Relaxed crystal structures

SrGaOsO5 (C2/c), relaxed in r2SCAN:
{"group": "C2/c", "cell": {"a": 6.809, "b": 9.193, "c": 7.308, "beta": 113.9}, "sites": [["Sr", "4e", 0, 0.1664, 0.25], ["Os", "4b", 0.5, 0, 0.5], ["Ga", "4e", 0, 0.1909, 0.75], ["O", "4e", 0.5, 0.0562, 0.75], ["O", "8f", 0.199, 0.0627, 0.9217], ["O", "8f", 0.4005, 0.1998, 0.4048]]}

SrGeOsO5 (C2/c), relaxed in r2SCAN:
{"group": "C2/c", "cell": {"a": 6.858, "b": 9.192, "c": 7.242, "beta": 114.35}, "sites": [["Sr", "4e", 0, 0.1636, 0.25], ["Os", "4b", 0.5, 0, 0.5], ["Ge", "4e", 0, 0.1905, 0.75], ["O", "4e", 0.5, 0.0517, 0.75], ["O", "8f", 0.1877, 0.0707, 0.9229], ["O", "8f", 0.3939, 0.2073, 0.3927]]}

SrOsSiO5 (C2/c), relaxed in r2SCAN:
{"group": "C2/c", "cell": {"a": 6.746, "b": 9.027, "c": 7.178, "beta": 114.6}, "sites": [["Sr", "4e", 0, 0.1623, 0.25], ["Os", "4b", 0.5, 0, 0.5], ["Si", "4e", 0, 0.189, 0.75], ["O", "4e", 0.5, 0.0551, 0.75], ["O", "8f", 0.1841, 0.0783, 0.91], ["O", "8f", 0.4, 0.2111, 0.3818]]}

SrOsO2N (P2/m), relaxed in r2SCAN:
{"group": "P2/m", "cell": {"a": 5.598, "b": 7.799, "c": 5.607, "beta": 91.88}, "sites": [["Sr", "2m", 0.2376, 0, 0.7761], ["Sr", "2n", 0.2455, 0.5, 0.7823], ["Os", "4o", 0.2625, 0.2606, 0.275], ["O", "2i", 0, 0.2475, 0], ["O", "2j", 0.5, 0.2804, 0], ["O", "2k", 0, 0.1985, 0.5], ["O", "2m", 0.2829, 0, 0.2204], ["N", "2l", 0.5, 0.2564, 0.5], ["N", "2n", 0.214, 0.5, 0.2792]]}

SrZnOsO5 (C2/c), relaxed in r2SCAN:
{"group": "C2/c", "cell": {"a": 6.706, "b": 9.338, "c": 7.351, "beta": 112.86}, "sites": [["Sr", "4e", 0, 0.1681, 0.25], ["Os", "4b", 0.5, 0, 0.5], ["Zn", "4e", 0, 0.1904, 0.75], ["O", "4e", 0.5, 0.0605, 0.75], ["O", "8f", 0.207, 0.0548, 0.9239], ["O", "8f", 0.4056, 0.1921, 0.4135]]}

SrCdOsO5 (C2/c), relaxed in r2SCAN:
{"group": "C2/c", "cell": {"a": 6.319, "b": 9.761, "c": 7.271, "beta": 104.16}, "sites": [["Sr", "4e", 0, 0.1632, 0.25], ["Os", "4b", 0.5, 0, 0.5], ["Cd", "4e", 0, 0.1697, 0.75], ["O", "4e", 0.5, 0.0715, 0.75], ["O", "8f", 0.205, 0.0569, 0.9784], ["O", "8f", 0.396, 0.1757, 0.4172]]}

Sr2OsO5 (C2/c), relaxed in r2SCAN:
{"group": "C2/c", "cell": {"a": 5.981, "b": 10.258, "c": 7.267, "beta": 91.46}, "sites": [["Sr", "4e", 0, 0.1917, 0.25], ["Os", "4b", 0.5, 0, 0.5], ["Sr", "4e", 0, 0.1327, 0.75], ["O", "4e", 0.5, 0.0754, 0.75], ["O", "8f", 0.2022, 0.06, 0.0347], ["O", "8f", 0.3902, 0.1632, 0.4207]]}
